Relaxed point defects in CsAuGa2S4 (P2/m)

Each is one defect in a periodic cell, named by the atoms that it adds and removes. Nearby atoms may have rearranged, and its site needn't be the most stable one. Unless it was free, the lattice is the bulk crystal's, which may come from another functional.

Ga in place of one Au atom (Au5Cs6Ga13S24, charge +1, atomic moments summing to 0.6 μB), relaxed in r2SCAN+rVV10:
48
Lattice="8.1794 6.0516 -6.4782 8.1794 -6.0516 -6.4782 -2.2569 0 -12.5547" pbc="T T T"
S 10.771 0.125 -20.464
Ga 11.894 1.739 -19.254
Ga 6.257 -4.59 -19.143
Ga 11.969 -1.394 -19.114
Ga 6.061 -1.666 -18.97
Au 8.971 0.032 -19.041
Ga 5.948 4.443 -19.013
Ga 5.988 1.465 -18.93
S 13.081 0.269 -17.886
S 10.865 -2.865 -17.81
S 4.79 2.993 -17.793
S 5.074 -3.28 -17.74
S 7.153 -0.067 -17.639
Cs 8.056 -3.09 -15.764
Cs 7.892 2.997 -15.67
S 15.287 -0.035 -14.213
S 8.934 -0.023 -14.068
S 11.31 3.076 -14.069
S 11.377 -3.09 -13.998
S 5.041 -2.904 -13.906
S 2.61 0.168 -13.883
S 4.987 3.202 -13.866
Ga 0.846 -1.416 -13.032
Au 13.355 0.018 -12.948
Ga 10.162 1.553 -12.864
Ga 10.179 -1.576 -12.84
Ga 3.975 -1.312 -12.783
Au 7.032 0.075 -12.763
Au 6.862 -5.903 -12.639
Ga 3.815 1.732 -12.618
S 11.44 0.006 -11.669
S 8.937 -2.987 -11.602
S 2.442 -2.679 -11.64
S 8.941 2.961 -11.59
S -0.648 -0.201 -11.549
S 5.136 0.143 -11.449
Cs 6.042 3.092 -9.581
Cs 6.124 -2.964 -9.541
S 9.525 -3 -7.792
S 9.484 2.955 -7.677
S 7.037 -0.094 -7.613
S 0.603 0.001 -7.436
Ga 1.907 -1.571 -6.306
Au 5.112 -0.055 -6.347
Ga 1.938 1.552 -6.296
S 3.174 -0.02 -5.094
Cs 4.283 -3.045 -3.637
Cs 4.129 3.058 -3.376

Au in place of one S atom (Au7Cs6Ga12S23, charge +1), loosely relaxed in r2SCAN+rVV10:
48
Lattice="8.1794 6.0516 -6.4782 8.1794 -6.0516 -6.4782 -2.2569 0 -12.5547" pbc="T T T"
S 10.956 0.09 -20.602
S 7.515 -3.031 -19.954
Ga 11.911 -1.617 -19.314
Au 9.129 -0.006 -19.173
Ga 12.037 1.539 -19.104
Ga 6.108 1.557 -19.077
Ga 6.107 4.487 -19.069
Au 9.835 -3.011 -18.986
Au 14.994 -0.123 -19.018
Ga 6.094 -4.529 -18.922
Ga 6.096 -1.528 -18.926
S 10.744 3.024 -18.012
S 4.822 3.019 -17.949
S 4.839 -3.026 -17.832
S 12.998 -0.194 -17.824
S 7.306 0.043 -17.736
Cs 8.003 3.018 -15.831
Cs 7.93 -3.023 -15.748
S 11.144 -3.023 -14.191
S 15.383 0.067 -14.232
S 2.764 -0.089 -14.12
S 11.207 3.024 -14.141
S 5.126 3.025 -13.885
S 8.708 0.009 -13.832
S 5.28 -3.02 -13.546
Au 13.408 0.029 -13.024
Ga 10.094 -1.566 -12.806
Ga 3.72 1.623 -12.837
Ga 10.115 1.573 -12.803
Au 0.94 0.005 -12.688
Ga 3.852 -1.532 -12.621
Au 6.807 0.124 -12.53
S 11.487 -0.003 -11.757
S 9.075 -3.029 -11.425
S 9.06 3.028 -11.447
S 4.808 0.206 -11.341
S -0.88 -0.047 -11.248
Cs 5.958 -3.027 -9.671
Cs 6.152 3.027 -9.45
S 7.205 -0.077 -7.76
S 9.591 3.025 -7.699
S 0.535 -0.014 -7.363
Au 5.231 -0.032 -6.552
Ga 1.94 -1.573 -6.325
Ga 1.916 1.565 -6.335
S 3.311 0.008 -5.284
Cs 4.226 3.026 -3.587
Cs 4.159 -3.026 -3.372

Au in place of one S atom (Au7Cs6Ga12S23, charge -1), loosely relaxed in r2SCAN+rVV10:
48
Lattice="8.1794 6.0516 -6.4782 8.1794 -6.0516 -6.4782 -2.2569 0 -12.5547" pbc="T T T"
Cs 10.052 2.893 -22.293
S 10.86 -0.02 -20.263
Ga 12.127 1.607 -19.15
Ga 6.062 4.518 -19.116
Au 8.965 0.04 -18.962
Ga 5.942 1.595 -19.042
Ga 11.87 -1.464 -18.662
S 4.693 -3.069 -17.982
S 13.504 0.157 -17.947
S 4.771 3.125 -17.864
S 7.027 0.031 -17.705
Au 11.089 -2.473 -16.597
Cs 7.82 -3.069 -16.007
Cs 1.982 2.911 -15.71
Cs 7.41 2.982 -15.411
S 2.749 -0.222 -14.276
S 15.283 -0.008 -14.341
S 11.382 2.98 -14.271
S 11.404 -3.028 -14.197
S 8.91 -0.064 -14.126
S 5.153 -3.061 -13.962
S 4.572 2.867 -13.306
Au 13.356 -0.016 -13.071
Ga 10.228 1.523 -13.013
Ga 10.182 -1.572 -12.924
Ga 3.913 -1.507 -12.818
Au 7.023 -0.047 -12.758
Au 1.08 0.147 -12.698
S 11.462 -0.016 -11.757
Ga 3.235 1.549 -11.8
S 9.025 3.009 -11.816
S 9.062 -3.078 -11.697
S 2.697 -2.978 -11.54
S 5.157 -0.148 -11.418
S -0.904 0.038 -11.439
Cs 6.308 2.95 -9.799
Cs 6.122 -2.989 -9.691
S 0.809 -0.01 -7.783
S 7.045 0.034 -7.802
S 9.428 2.98 -7.764
S 9.499 -2.942 -7.69
Ga 8.272 -4.486 -6.595
Ga 2.055 -1.591 -6.562
Ga 8.193 -1.534 -6.511
Au 5.123 0.001 -6.545
Ga 2.002 1.511 -6.503
Au -1.067 0.051 -6.421
S 3.217 -0.041 -5.267

Au in place of one S atom (Au7Cs6Ga12S23, charge -3), loosely relaxed in r2SCAN+rVV10:
48
Lattice="8.1794 6.0516 -6.4782 8.1794 -6.0516 -6.4782 -2.2569 0 -12.5547" pbc="T T T"
Au 14.417 -0.147 -20.691
S 10.971 0.016 -20.401
Ga 12.353 -1.541 -19.305
Ga 12.355 1.542 -19.254
Ga 6.304 4.359 -19.152
Au 9.049 -0.02 -19.14
Ga 6.118 -4.522 -18.755
S 13.753 -0.006 -18.256
S 7.098 -0.056 -17.905
S 4.932 2.979 -17.87
S 11.1 -2.745 -17.778
S 11.159 2.758 -17.721
Au 6.563 -5.797 -16.725
Cs 8.033 3.017 -15.893
Cs 1.943 3.062 -15.872
Cs 8.059 -2.874 -15.817
Cs 1.851 -2.897 -15.704
S 4.979 -2.749 -13.965
S 15.216 -0.087 -14.023
S 4.963 2.725 -13.977
S 11.412 3.003 -13.969
S 8.875 0.044 -13.915
S 11.547 -2.841 -13.786
S 2.317 -0.015 -13.298
Ga 10.144 -1.487 -12.682
Au 13.313 0.008 -12.719
Ga 10.114 1.658 -12.747
Au 6.995 0.032 -12.562
Ga 3.803 -1.567 -12.425
Ga 3.767 1.565 -12.444
Au 0.176 -0.467 -12.337
S 8.796 3.216 -11.813
S 8.883 -3.059 -11.691
S 11.335 0.119 -11.466
S 5.1 0.007 -11.245
Cs 6.041 3.198 -9.539
Cs 6.149 -3.294 -9.4
S 9.18 2.671 -8.179
S 1.212 0.129 -7.877
S 6.812 -0.052 -7.829
S 9.396 -3.021 -7.742
Ga 8.104 -1.601 -6.608
Ga 8.13 1.469 -6.65
Ga 2.005 -1.441 -6.474
Au 5.017 -0.041 -6.374
Ga 2.066 1.593 -6.401
S 6.704 -2.902 -5.516
S 3.155 0.031 -5

Au in place of one S atom (Au7Cs6Ga12S23, charge -2, atomic moments summing to 0.6 μB), loosely relaxed in r2SCAN+rVV10:
48
Lattice="8.1794 6.0516 -6.4782 8.1794 -6.0516 -6.4782 -2.2569 0 -12.5547" pbc="T T T"
Au 14.347 -0.001 -20.796
S 10.933 -0.011 -20.467
Ga 12.228 -1.566 -19.276
Ga 12.265 1.542 -19.307
Au 9.055 -0.005 -19.158
Ga 6.245 4.46 -19.01
Ga 6.185 -4.513 -18.855
S 13.728 -0.022 -18.407
S 4.745 -2.948 -17.869
S 7.167 -0.008 -17.845
S 11.073 2.748 -17.759
S 4.928 2.991 -17.807
S 11.027 -2.786 -17.747
Cs 7.981 -2.924 -15.763
Cs 8.015 2.973 -15.758
S 4.899 -2.748 -14.003
S 15.184 -0.022 -13.961
S 4.884 2.74 -13.976
S 8.854 0.017 -13.884
S 11.496 2.941 -13.873
S 11.549 -2.854 -13.794
S 2.277 -0.022 -13.42
Ga 10.123 -1.532 -12.678
Ga 10.114 1.613 -12.715
Au 6.944 0.012 -12.572
Au 13.287 0.012 -12.648
Ga 3.725 -1.583 -12.465
Ga 3.698 1.558 -12.462
Au 0.158 -0.182 -12.376
S 8.814 3.202 -11.808
S 8.86 -3.128 -11.733
S 11.296 0.06 -11.42
S 5.02 -0.006 -11.291
Au -1.552 0.041 -10.347
Cs 6.136 -3.229 -9.466
Cs 6.09 3.175 -9.526
S 9.306 2.868 -7.989
S 1.228 0.063 -7.903
S 9.421 -2.994 -7.793
S 6.934 -0.029 -7.772
Ga 8.219 -1.571 -6.555
Ga 8.221 1.527 -6.577
Ga 2.048 -1.474 -6.475
Au 5.094 -0.013 -6.38
Ga 2.071 1.557 -6.446
S 3.206 0.019 -5.047
Cs 4.181 3.026 -3.371
Cs 4.135 -2.953 -3.308
